Relaxed surfaces of Sn4Ge (Imma)

Miller indices refer to the conventional cell with roughly a = 4.5 Å, b = 4.5 Å, c = 32.1 Å. A slab's termination, or an adsorbate's site, needn't be the most stable one. Unless it was free, the lattice is the bulk crystal's, which may come from another functional.

A (001) slab (4 Ge and 16 Sn atoms), relaxed in r2SCAN:
20
Lattice="4.5218 0 0 0 9.0363 0 0 0 28.6045" pbc="T T F"
Sn 4.5 1.674 6.889
Sn 4.5 4.478 7.772
Ge 2.239 1.28 8.456
Ge 2.239 5.675 8.58
Sn 2.239 8.048 9.977
Sn 2.239 3.346 10.191
Sn 4.5 7.98 11.705
Sn 4.5 3.484 11.862
Sn 4.5 1.182 13.458
Sn 4.5 5.767 13.471
Sn 2.239 1.249 15.148
Sn 2.239 5.7 15.161
Sn 2.239 8.002 16.757
Sn 2.239 3.462 16.915
Sn 4.5 7.864 18.429
Sn 4.5 3.529 18.642
Ge 4.5 1.157 20.039
Ge 4.5 5.798 20.163
Sn 2.239 8.997 20.847
Sn 2.239 6.192 21.73

A (101) slab (6 Ge and 24 Sn atoms), relaxed in r2SCAN with the first 12 atoms held:
30
Lattice="4.5181 0 0 -2.2591 16.1719 0 0 0 27.476" pbc="T T F"
Sn -1.13 14.704 11.381
Sn 3.389 0.204 11.617
Sn 1.13 4.801 12.266
Sn 3.389 6.462 12.501
Sn 1.13 11.458 13.206
Ge -1.13 12.925 13.413
Ge 3.389 1.351 14.063
Sn 1.13 2.817 14.27
Sn 3.389 7.813 14.975
Sn 1.13 9.475 15.21
Sn -1.13 14.072 15.859
Sn 1.13 15.744 16.095
Sn 1.13 5.233 7.51
Sn 1.13 15.806 7.715
Sn 1.13 12.435 8.324
Sn 3.389 6.524 8.635
Ge -1.13 14.155 8.777
Ge 3.389 1.791 9.513
Sn 1.13 3.337 9.726
Sn -1.13 8.644 10.515
Sn 1.13 10.403 10.529
Sn 1.13 3.873 16.947
Sn 3.389 5.631 16.961
Sn 1.13 10.938 17.75
Ge -1.13 12.485 17.963
Ge 3.389 0.12 18.699
Sn 3.389 7.752 18.841
Sn 1.13 1.84 19.152
Sn -1.13 14.641 19.761
Sn 1.13 9.042 19.966

A (114) slab (8 Ge and 32 Sn atoms), relaxed in r2SCAN:
40
Lattice="6.3922 0 0 -3.191 17.2417 0 0 0 25.9158" pbc="T T F"
Ge 0.323 1.052 7.316
Sn 3.739 5.603 8.033
Sn 4.682 2.816 8.214
Sn -0.97 8.137 8.291
Sn -0.235 11.004 8.533
Sn -2.463 13.468 8.747
Sn 2.727 16.144 8.686
Sn 2.309 1.398 9.197
Sn 1.219 6.529 9.331
Ge 2.193 11.636 9.819
Ge 0.572 16.597 10.212
Sn -0.726 4.656 10.341
Sn 4.193 9.898 10.659
Sn -1.025 14.611 11.02
Sn 0.703 2.374 11.334
Sn 2.536 7.712 11.551
Sn 0.811 12.581 11.905
Sn 5.438 0.198 12.209
Sn 4.054 5.53 12.523
Ge -0.763 10.653 12.837
Ge -2.441 15.536 13.079
Sn 2.326 3.417 13.393
Sn 0.941 8.749 13.707
Sn 2.377 13.609 14.011
Sn 3.843 1.235 14.365
Sn -0.716 6.574 14.582
Sn 4.213 11.579 14.896
Sn -1.004 16.291 15.256
Sn 0.714 4.291 15.574
Ge 2.616 9.592 15.704
Ge 0.996 14.553 16.097
Sn 5.16 2.418 16.585
Sn 4.071 7.55 16.719
Sn 0.461 10.045 17.23
Sn -0.74 12.721 17.169
Sn 3.423 15.185 17.383
Sn 0.957 0.811 17.625
Sn 1.697 6.131 17.702
Sn 2.64 3.344 17.883
Ge -0.336 7.895 18.6

A (103) slab (6 Ge and 24 Sn atoms), relaxed in r2SCAN with the first 10 atoms held:
30
Lattice="4.5181 0 0 -2.2591 17.3903 0 0 0 26.1124" pbc="T T F"
Sn 1.13 16.404 11.304
Sn 1.13 11.243 11.573
Ge -1.13 12.607 12.151
Sn 3.389 7.266 12.344
Sn 1.13 8.811 12.998
Sn 1.13 3.289 13.114
Sn 3.389 4.834 13.769
Ge 1.13 16.883 13.962
Sn 1.13 0.856 14.539
Sn -1.13 13.086 14.809
Sn 1.13 17.157 7.396
Ge -1.13 15.366 7.869
Sn 1.13 13.746 8.339
Sn 1.13 4.891 8.483
Sn 1.13 10.669 8.71
Sn -1.13 8.978 8.928
Sn 3.389 6.211 9.631
Ge 3.389 1.153 9.751
Sn 1.13 2.601 10.284
Sn -1.13 14.818 10.644
Sn 1.13 14.672 15.469
Sn 1.13 9.498 15.828
Ge -1.13 10.947 16.361
Sn 3.389 5.889 16.482
Sn 3.389 3.122 17.185
Sn 1.13 1.431 17.403
Sn 1.13 7.209 17.63
Sn -1.13 15.744 17.774
Ge 1.13 14.124 18.243
Sn -1.13 12.333 18.716

A (112) slab (8 Ge and 32 Sn atoms), relaxed in r2SCAN:
40
Lattice="6.3922 0 0 0.0026 16.3289 0 0 0 26.2363" pbc="T T F"
Sn 1.18 8.634 7.311
Sn 4.693 0.56 7.642
Sn 2.967 6.375 7.985
Sn 2.04 3.673 8.099
Ge 2.898 15.027 8.419
Sn 5.549 7.261 8.919
Sn 3.815 12.589 8.954
Sn 0.41 15.562 9.129
Sn 2.289 10.219 9.521
Ge 3.813 2.252 9.604
Sn 0.705 5.256 10.175
Ge 5.763 13.489 10.479
Sn 2.322 0.49 10.97
Sn 4.111 8.608 10.964
Sn 5.548 3.194 11.422
Sn 0.956 11.688 11.623
Sn 2.343 6.639 12.064
Sn 3.994 14.751 12.11
Ge 0.679 1.504 12.845
Sn 5.664 9.828 12.983
Sn 3.919 4.624 13.253
Ge 2.512 12.948 13.391
Sn 5.592 16.03 14.126
Sn 0.848 7.813 14.172
Sn 2.235 2.764 14.613
Sn 4.035 11.258 14.814
Sn 5.472 5.844 15.272
Sn 0.869 13.962 15.267
Ge 3.82 0.964 15.758
Sn 2.486 9.196 16.061
Ge 5.77 12.2 16.632
Sn 0.902 4.233 16.716
Sn 2.783 15.219 17.107
Sn 5.768 1.864 17.282
Sn 4.034 7.191 17.318
Ge 0.296 15.754 17.817
Sn 1.151 10.78 18.137
Sn 0.224 8.077 18.251
Sn 4.89 13.892 18.594
Sn 2.011 5.818 18.925

A (1 1 10) slab (10 Ge and 40 Sn atoms), relaxed in r2SCAN:
50
Lattice="6.3922 0 0 0.0128 22.6228 0 0 0 23.6126" pbc="T T F"
Sn 5.426 19.262 6.503
Sn 5.275 1.322 6.721
Sn 5.451 14.469 6.745
Sn 0.884 7.872 6.976
Sn 0.287 16.938 7.634
Sn 0.348 21.602 7.554
Sn 0.491 3.386 7.879
Ge 5.849 5.803 7.92
Sn 5.711 10.091 7.968
Ge 0.311 12.513 8.075
Sn 4.174 19.283 9.132
Sn 4.139 14.629 9.342
Sn 2.534 21.622 9.334
Sn 2.463 16.975 9.436
Sn 4.247 1.308 9.467
Sn 3.787 5.715 9.544
Ge 2.506 3.379 9.597
Sn 2.039 7.999 9.657
Ge 3.754 10.083 9.736
Sn 2.4 12.39 9.713
Sn 5.651 19.343 11.576
Ge 5.77 1.202 11.697
Sn 0.964 21.645 11.725
Sn 0.874 3.418 11.759
Sn 5.535 14.735 11.811
Sn 0.855 17.01 11.801
Sn 5.503 5.705 11.853
Ge 0.607 7.921 11.916
Sn 5.425 10.101 11.887
Sn 0.738 12.403 12.037
Sn 3.99 19.356 13.9
Ge 2.636 21.663 13.877
Sn 4.338 1.124 13.955
Ge 3.871 5.744 14.016
Sn 2.59 3.408 14.069
Sn 2.13 7.815 14.146
Sn 3.927 14.771 14.176
Sn 3.856 10.124 14.279
Sn 2.251 17.117 14.271
Sn 2.215 12.463 14.48
Ge 6.079 19.233 15.538
Sn 0.679 21.655 15.644
Ge 0.528 3.32 15.692
Sn 5.886 5.737 15.734
Sn 6.103 14.808 15.978
Sn 6.042 10.144 16.059
Sn 5.493 1.251 16.637
Sn 1.102 7.801 16.891
Sn 0.938 17.277 16.868
Sn 0.963 12.484 17.109
